Relaxed structures: Fm-3m BaO(100) on P-3m1 Cs2PtC2(11-20)

10 cells of BaO(100) on 3 of Cs2PtC2(11-20), with [001] along [1-101]; the film is strained by +3.6% and −3.4% in the plane and +0.0% along its normal. The learned potential PET-MAD placed the film on the substrate, for up to three pairs of terminations. DFT then relaxed up to 6 Å on each side of the interface, with the rest of the substrate held and the rest of the film rigid, and the same atoms of each slab alone.

The interface (70 Ba, 48 C, 48 Cs, 70 O and 24 Pt atoms), relaxed in r2SCAN+rVV10:
260
Lattice="5.1987 9.7656 0 -10.3974 9.7656 0 0 0 53.76" pbc="T T F"
Cs -6.915 7.876 7.118
Cs -1.716 7.876 7.118
Cs 3.482 7.876 7.118
Cs -8.681 11.676 7.101
Cs -3.482 11.676 7.101
Cs 1.716 11.676 7.101
C -3.246 4.913 7.56
C -1.981 4.869 7.561
Pt -0.014 4.888 7.563
C 1.953 4.913 7.56
C -7.18 14.635 7.561
C -1.981 14.635 7.561
Pt -5.213 14.654 7.563
C -3.246 14.678 7.56
Pt -0.014 14.654 7.563
Pt 0.002 0.005 9.826
Pt -5.196 9.771 9.826
Pt 0.002 9.771 9.826
C -8.428 9.789 9.851
C -7.163 9.756 9.852
C -3.229 9.789 9.851
C -1.964 9.756 9.852
C 1.97 9.789 9.851
C 3.235 9.756 9.852
Cs -1.47 3.201 10.192
Cs -3.751 6.579 10.193
Cs 1.448 6.579 10.193
Cs -6.668 12.966 10.192
Cs -1.47 12.967 10.192
Cs -3.751 16.345 10.193
Pt -5.199 4.883 12.888
C -3.234 4.883 12.888
C -1.965 4.883 12.888
Pt 0 4.883 12.888
C 1.965 4.883 12.888
Cs -6.638 8.138 12.888
Cs -1.439 8.138 12.888
Cs 3.76 8.138 12.888
Cs -8.958 11.393 12.888
Cs -3.76 11.393 12.888
Cs 1.439 11.393 12.888
C -7.163 14.648 12.888
Pt -5.199 14.648 12.888
C -3.234 14.648 12.888
C -1.965 14.648 12.888
Pt 0 0 15.707
Cs -1.439 3.255 15.707
Cs -3.76 6.51 15.707
Cs 1.439 6.51 15.707
C -8.433 9.766 15.707
C -7.163 9.766 15.707
Pt -5.199 9.766 15.707
C -3.234 9.766 15.707
C -1.965 9.766 15.707
Pt 0 9.766 15.707
C 1.965 9.766 15.707
C 3.234 9.766 15.707
Cs -6.638 13.021 15.707
Cs -1.439 13.021 15.707
Cs -3.76 16.276 15.707
Pt -5.199 4.883 18.526
C -3.234 4.883 18.526
C -1.965 4.883 18.526
Pt 0 4.883 18.526
C 1.965 4.883 18.526
Cs -6.638 8.138 18.526
Cs -1.439 8.138 18.526
Cs 3.76 8.138 18.526
Cs -8.958 11.393 18.526
Cs -3.76 11.393 18.526
Cs 1.439 11.393 18.526
C -7.163 14.648 18.526
Pt -5.199 14.648 18.526
C -3.234 14.648 18.526
C -1.965 14.648 18.526
Pt 0 0 21.345
Cs -1.439 3.255 21.345
Cs -3.76 6.51 21.345
Cs 1.439 6.51 21.345
C -8.433 9.766 21.345
C -7.163 9.766 21.345
Pt -5.199 9.766 21.345
C -3.234 9.766 21.345
C -1.965 9.766 21.345
Pt 0 9.766 21.345
C 1.965 9.766 21.345
C 3.234 9.766 21.345
Cs -6.638 13.021 21.345
Cs -1.439 13.021 21.345
Cs -3.76 16.276 21.345
Cs -1.509 8.061 24.062
Cs -6.602 8.151 24.139
Cs -3.769 11.392 24.107
Cs 1.426 11.426 24.09
C -1.955 4.845 24.22
Pt 0.013 4.846 24.194
C -3.219 4.883 24.247
C 1.982 4.875 24.173
Cs 3.856 8.189 24.171
Cs -8.988 11.373 24.207
C -3.216 14.646 24.224
C -7.151 14.675 24.17
Pt -5.181 14.671 24.195
Pt -5.187 4.882 24.273
C -1.951 14.631 24.259
C -2.021 9.652 26.744
Pt -0.053 9.745 26.732
Cs 1.447 6.737 26.813
C -3.281 9.715 26.792
C 1.923 9.845 26.833
Pt -5.243 9.759 26.907
C 3.182 9.808 26.934
Cs -6.633 13.047 26.924
C -8.477 9.808 27.031
C -7.213 9.786 26.991
Pt 5.153 9.798 27.011
Cs -3.386 16.319 27.016
Cs -1.667 3.197 27.064
Cs -3.795 6.638 27.099
Cs -1.611 12.673 27.1
Ba -3.047 9.351 29.893
Ba 0.634 10.089 29.911
Ba -6.708 8.422 29.955
O -2.846 15.563 29.995
Ba -1.007 1.267 30.086
O -4.376 6.782 30.106
O -6.532 14.5 30.072
Ba -5.223 17.146 30.136
O 0.242 3.786 30.189
O -1.813 11.76 30.166
Ba -7.857 12.021 30.174
O 1.891 12.682 30.153
Ba -4.179 13.128 30.197
Ba -0.455 14.147 30.24
Ba -2.002 5.33 30.274
Ba 1.603 6.226 30.349
O -0.717 7.713 30.275
O 2.837 8.613 30.402
O -5.44 10.743 30.371
O -9.088 9.629 30.461
O -1.03 1.389 32.82
O -2.045 5.31 32.8
Ba -4.37 6.873 32.804
O -6.693 8.229 32.82
O -3.062 9.251 32.827
O 0.549 10.217 32.839
Ba -1.773 11.634 32.811
O -7.792 12.165 32.806
Ba 1.843 12.583 32.82
O -4.118 13.179 32.78
O -0.482 14.143 32.772
Ba -2.811 15.629 32.791
O -5.173 16.98 32.783
Ba 0.262 3.779 32.89
O 1.595 6.22 32.872
Ba -0.757 7.841 32.86
Ba 2.879 8.757 32.928
Ba -9.044 9.673 32.942
Ba -5.404 10.654 32.889
Ba -6.454 14.562 32.867
Ba -1.006 1.408 35.63
O 0.293 3.849 35.63
Ba -2.046 5.314 35.63
Ba 1.593 6.29 35.63
O -4.386 6.779 35.63
O -0.747 7.755 35.63
Ba -6.725 8.244 35.63
O 2.892 8.732 35.63
Ba -3.086 9.22 35.63
O -9.065 9.709 35.63
Ba 0.553 10.197 35.63
O -5.425 10.685 35.63
O -1.786 11.662 35.63
Ba -7.765 12.15 35.63
O 1.853 12.638 35.63
Ba -4.126 13.126 35.63
Ba -0.487 14.103 35.63
O -6.465 14.591 35.63
O -2.826 15.568 35.63
Ba -5.165 17.033 35.63
O -1.006 1.408 38.387
Ba 0.293 3.849 38.387
O -2.046 5.314 38.387
O 1.593 6.29 38.387
Ba -4.386 6.779 38.387
Ba -0.747 7.755 38.387
O -6.725 8.244 38.387
Ba 2.892 8.732 38.387
O -3.086 9.22 38.387
Ba -9.065 9.709 38.387
O 0.553 10.197 38.387
Ba -5.425 10.685 38.387
Ba -1.786 11.662 38.387
O -7.765 12.15 38.387
Ba 1.853 12.638 38.387
O -4.126 13.126 38.387
O -0.487 14.103 38.387
Ba -6.465 14.591 38.387
Ba -2.826 15.568 38.387
O -5.165 17.033 38.387
Ba -1.006 1.408 41.145
O 0.293 3.849 41.145
Ba -2.046 5.314 41.145
Ba 1.593 6.29 41.145
O -4.386 6.779 41.145
O -0.747 7.755 41.145
Ba -6.725 8.244 41.145
O 2.892 8.732 41.145
Ba -3.086 9.22 41.145
O -9.065 9.709 41.145
Ba 0.553 10.197 41.145
O -5.425 10.685 41.145
O -1.786 11.662 41.145
Ba -7.765 12.15 41.145
O 1.853 12.638 41.145
Ba -4.126 13.126 41.145
Ba -0.487 14.103 41.145
O -6.465 14.591 41.145
O -2.826 15.568 41.145
Ba -5.165 17.033 41.145
Ba 0.298 3.852 43.918
Ba -4.38 6.782 43.918
Ba -0.741 7.759 43.918
Ba 2.898 8.735 43.918
Ba -9.059 9.712 43.918
Ba -5.42 10.688 43.918
Ba -1.781 11.665 43.918
Ba 1.858 12.641 43.918
Ba -6.46 14.595 43.918
Ba -2.821 15.571 43.918
O -1.015 1.407 43.981
O -2.055 5.314 43.981
O 1.584 6.29 43.981
O -6.734 8.243 43.981
O -3.094 9.22 43.981
O 0.545 10.196 43.981
O -7.773 12.149 43.981
O -4.134 13.126 43.981
O -0.495 14.103 43.981
O -5.174 17.032 43.981
O 0.287 3.836 46.502
O -4.392 6.766 46.502
O -0.753 7.742 46.502
O 2.887 8.719 46.502
O -9.07 9.695 46.502
O -5.431 10.672 46.502
O -1.792 11.648 46.502
O 1.847 12.625 46.502
O -6.471 14.578 46.502
O -2.832 15.555 46.502
Ba -1.006 1.405 46.639
Ba -2.046 5.311 46.639
Ba 1.593 6.288 46.639
Ba -6.725 8.241 46.639
Ba -3.086 9.217 46.639
Ba 0.553 10.194 46.639
Ba -7.764 12.147 46.639
Ba -4.125 13.124 46.639
Ba -0.486 14.1 46.639
Ba -5.165 17.03 46.639

The strained slab of Fm-3m BaO(100) alone (70 Ba and 70 O atoms), relaxed in r2SCAN+rVV10:
140
Lattice="5.1987 9.7656 0 -10.3974 9.7656 0 0 0 30.24" pbc="T T F"
Ba -1.003 1.409 6.879
Ba -2.043 5.315 6.878
Ba 1.597 6.293 6.88
Ba -6.722 8.248 6.878
Ba -3.081 9.222 6.879
Ba 0.556 10.199 6.878
Ba -7.762 12.154 6.878
Ba -4.123 13.129 6.88
Ba -0.483 14.105 6.878
Ba -5.162 17.035 6.878
O 0.296 3.839 7.016
O -4.384 6.768 7.015
O -0.744 7.747 7.015
O 2.896 8.722 7.016
O -9.063 9.696 7.015
O -5.424 10.673 7.015
O -1.784 11.651 7.015
O 1.855 12.629 7.015
O -6.465 14.579 7.015
O -2.826 15.557 7.015
O -1.002 1.408 9.517
O -2.042 5.314 9.516
O 1.597 6.292 9.516
O -6.72 8.244 9.517
O -3.082 9.222 9.517
O 0.558 10.197 9.517
O -7.76 12.152 9.517
O -4.121 13.127 9.517
O -0.482 14.104 9.516
O -5.161 17.034 9.517
Ba 0.298 3.852 9.597
Ba -4.382 6.78 9.596
Ba -0.743 7.757 9.598
Ba 2.896 8.733 9.598
Ba -9.061 9.711 9.597
Ba -5.422 10.686 9.597
Ba -1.782 11.664 9.597
Ba 1.857 12.64 9.597
Ba -6.46 14.593 9.598
Ba -2.821 15.571 9.598
Ba -1 1.41 12.369
O 0.299 3.851 12.369
Ba -2.04 5.316 12.369
Ba 1.599 6.293 12.369
O -4.38 6.781 12.369
O -0.741 7.758 12.369
Ba -6.719 8.246 12.369
O 2.898 8.734 12.369
Ba -3.08 9.223 12.369
O -9.058 9.711 12.369
Ba 0.559 10.199 12.369
O -5.419 10.687 12.369
O -1.78 11.664 12.369
Ba -7.759 12.152 12.369
O 1.859 12.64 12.369
Ba -4.12 13.129 12.369
Ba -0.481 14.105 12.369
O -6.459 14.594 12.369
O -2.82 15.57 12.369
Ba -5.16 17.035 12.369
O -1 1.41 15.127
Ba 0.299 3.851 15.127
O -2.04 5.316 15.127
O 1.599 6.293 15.127
Ba -4.38 6.781 15.127
Ba -0.741 7.758 15.127
O -6.719 8.246 15.127
Ba 2.898 8.734 15.127
O -3.08 9.223 15.127
Ba -9.058 9.711 15.127
O 0.559 10.199 15.127
Ba -5.419 10.687 15.127
Ba -1.78 11.664 15.127
O -7.759 12.152 15.127
Ba 1.859 12.64 15.127
O -4.12 13.129 15.127
O -0.481 14.105 15.127
Ba -6.459 14.594 15.127
Ba -2.82 15.57 15.127
O -5.16 17.035 15.127
Ba -1 1.41 17.885
O 0.299 3.851 17.885
Ba -2.04 5.316 17.885
Ba 1.599 6.293 17.885
O -4.38 6.781 17.885
O -0.741 7.758 17.885
Ba -6.719 8.246 17.885
O 2.898 8.734 17.885
Ba -3.08 9.223 17.885
O -9.058 9.711 17.885
Ba 0.559 10.199 17.885
O -5.419 10.687 17.885
O -1.78 11.664 17.885
Ba -7.759 12.152 17.885
O 1.859 12.64 17.885
Ba -4.12 13.129 17.885
Ba -0.481 14.105 17.885
O -6.459 14.594 17.885
O -2.82 15.57 17.885
Ba -5.16 17.035 17.885
O -1.009 1.41 20.721
Ba 0.304 3.855 20.658
O -2.049 5.316 20.721
O 1.59 6.292 20.721
Ba -4.375 6.784 20.658
Ba -0.735 7.761 20.658
O -6.727 8.245 20.721
Ba 2.904 8.737 20.658
O -3.088 9.222 20.721
Ba -9.053 9.714 20.658
O 0.551 10.199 20.721
Ba -5.414 10.691 20.658
Ba -1.775 11.667 20.658
O -7.767 12.152 20.721
Ba 1.864 12.644 20.658
O -4.128 13.128 20.721
O -0.489 14.105 20.721
Ba -6.454 14.597 20.658
Ba -2.815 15.573 20.658
O -5.168 17.035 20.721
O 0.293 3.838 23.242
O -4.386 6.768 23.242
O -0.747 7.744 23.242
O 2.893 8.721 23.242
O -9.064 9.698 23.242
O -5.425 10.674 23.242
O -1.786 11.651 23.242
O 1.853 12.627 23.242
O -6.465 14.58 23.242
O -2.826 15.557 23.242
Ba -1 1.407 23.379
Ba -2.04 5.314 23.379
Ba 1.599 6.29 23.379
Ba -6.719 8.243 23.379
Ba -3.08 9.22 23.379
Ba 0.559 10.196 23.379
Ba -7.758 12.149 23.379
Ba -4.119 13.126 23.379
Ba -0.48 14.102 23.379
Ba -5.159 17.032 23.379
